Relaxed point defects in MgHgSeS (R3m)

Each is one defect in a periodic cell, named by the atoms that it adds and removes. Nearby atoms may have rearranged, and its site needn't be the most stable one. Unless it was free, the lattice is the bulk crystal's, which may come from another functional.

Sb in place of one Se atom (Hg12Mg12S12SbSe11, charge -1), loosely relaxed in r2SCAN+rVV10:
48
Lattice="-8.3446 2.4089 -6.807 -2.0862 -8.4311 -6.807 -10.4308 1.2044 6.807" pbc="T T T"
Hg -10.276 -3.797 -10.642
Se -12.495 -4.793 -9.36
Sb -8.343 -4.827 -9.194
Mg -16.689 -4.818 -6.858
Mg -12.538 -4.814 -6.796
Mg -10.421 -1.206 -6.838
Mg -8.372 -4.836 -6.434
S -16.66 -2.383 -6.32
S -14.628 -6.009 -6.165
S -12.505 -2.397 -6.185
S -10.452 1.197 -6.171
S -10.497 -6.051 -6.078
S -6.228 -6.03 -6.104
S -8.34 -2.379 -6.112
Hg -16.87 -2.49 -3.787
Hg -6.32 1.43 -3.843
Hg -14.734 -5.899 -3.569
Hg -12.446 -2.372 -3.621
Hg -3.955 -2.297 -3.596
Hg -10.379 1.237 -3.584
Hg -14.547 1.27 -3.642
Hg -10.613 -6.117 -3.501
Hg -6.2 -5.969 -3.521
Hg -8.284 -2.374 -3.536
Se -8.368 -7.17 -2.611
Se -2.084 -3.763 -2.602
Se -10.403 -3.647 -2.612
Se -14.603 -3.486 -2.629
Se -6.149 -3.538 -2.597
Se -16.586 -0.039 -2.634
Se -12.496 0.03 -2.564
Se -8.312 0.017 -2.562
Se -4.301 0.06 -2.605
Mg -14.646 -3.579 -0.062
Mg -10.439 -3.601 -0.05
Mg -16.682 -0.054 -0.065
Mg -6.222 -3.584 -0.037
Mg -12.517 0.012 0.009
Mg -8.364 -0.003 0.001
Mg -4.171 0.018 -0.033
S -12.563 -4.813 0.461
S -16.709 2.369 0.455
S -14.593 -1.197 0.633
S -10.441 -1.217 0.637
S -6.252 -1.184 0.61
Hg -10.396 -1.343 3.231
Se -10.626 1.11 4.198
Mg -10.473 1.181 6.75

Sb in place of one Se atom (Hg12Mg12S12SbSe11, charge +1), loosely relaxed in r2SCAN+rVV10:
48
Lattice="-8.3446 2.4089 -6.807 -2.0862 -8.4311 -6.807 -10.4308 1.2044 6.807" pbc="T T T"
Hg -8.196 -6.806 -10.251
Se -11.917 -4.982 -9.392
Sb -9.1 -4.517 -9.147
Mg -16.656 -4.924 -6.857
Mg -12.42 -4.919 -6.754
Mg -14.607 -1.275 -6.848
Mg -10.439 -1.281 -6.777
Mg -8.331 2.315 -6.759
S -16.771 -2.461 -6.396
Mg -8.372 -4.918 -6.319
S -12.535 -2.491 -6.234
S -6.213 -6.094 -6.105
S -14.54 -6.04 -6.149
S -8.324 -2.442 -6.144
S -10.422 1.129 -6.132
S -10.428 -6.161 -5.948
Hg -2.059 -5.189 -4.192
Hg -17.347 -2.567 -3.953
Hg -12.775 -2.411 -3.687
Hg -4.384 -2.13 -3.746
Hg -14.406 -5.889 -3.553
Hg -8.33 -2.399 -3.58
Hg -10.315 0.939 -3.567
Hg -14.709 1.041 -3.65
Hg -5.78 -6.084 -3.532
Hg -10.119 -6.047 -3.317
Se -15.012 -3.458 -2.756
Se -10.558 -3.531 -2.749
Se -8.012 -7.39 -2.626
Se -6.223 -3.683 -2.621
Se -2.235 -3.289 -2.553
Se -16.768 -0.225 -2.619
Se -12.515 -0.022 -2.564
Se -4.128 0.147 -2.571
Se -8.135 -0.036 -2.54
Mg -14.744 -3.569 -0.195
Mg -10.45 -3.568 -0.215
Mg -8.333 -0.068 0.04
Mg -4.164 -0.078 0.015
Mg -16.708 0.022 -0.014
Mg -12.488 -0.002 0.032
S -12.602 -4.775 0.328
S -6.248 -1.3 0.617
S -14.618 -1.197 0.561
S -10.435 -1.248 0.652
S -16.656 2.394 0.694
Hg -10.344 -1.135 3.232
Se -10.322 1.243 4.285

Sb in place of one Se atom (Hg12Mg12S12SbSe11, atomic moments summing to 0.6 μB), loosely relaxed in r2SCAN+rVV10:
48
Lattice="-8.3446 2.4089 -6.807 -2.0862 -8.4311 -6.807 -10.4308 1.2044 6.807" pbc="T T T"
Hg -10.199 -3.558 -10.574
Se -12.337 -4.829 -9.364
Sb -8.336 -4.816 -9.166
Mg -16.678 -4.875 -6.875
Mg -12.503 -4.838 -6.786
Mg -10.444 -1.205 -6.825
Mg -8.372 2.392 -6.806
Mg -8.351 -4.823 -6.361
S -16.7 -2.416 -6.402
S -14.598 -6.03 -6.177
S -12.536 -2.414 -6.219
S -10.448 1.194 -6.167
S -6.229 -6.062 -6.094
S -8.364 -2.366 -6.095
S -10.461 -6.04 -6.035
Hg -16.838 -2.495 -3.916
Hg -6.088 1.371 -3.769
Hg -12.606 -2.416 -3.674
Hg -4.185 -2.421 -3.73
Hg -14.652 1.127 -3.675
Hg -14.614 -6.04 -3.594
Hg -10.442 1.196 -3.605
Hg -6.091 -6.093 -3.515
Hg -8.319 -2.23 -3.517
Hg -10.377 -5.993 -3.437
Se -8.278 -7.312 -2.625
Se -14.727 -3.585 -2.647
Se -6.276 -3.625 -2.644
Se -2.15 -3.596 -2.595
Se -10.469 -3.516 -2.626
Se -16.725 -0.123 -2.648
Se -4.184 -0.069 -2.595
Se -12.535 -0.013 -2.589
Se -8.261 0.16 -2.558
Mg -14.658 -3.617 -0.06
Mg -10.474 -3.577 -0.069
Mg -6.238 -3.602 -0.089
Mg -16.718 -0.048 -0.061
Mg -12.511 0.002 -0.009
Mg -8.354 0.021 0.02
Mg -4.179 -0.012 -0.018
S -12.557 -4.8 0.516
S -14.614 -1.212 0.545
S -16.693 2.363 0.515
S -10.434 -1.198 0.629
S -6.271 -1.219 0.587
Hg -10.453 -1.208 3.212
Se -10.441 1.196 4.244
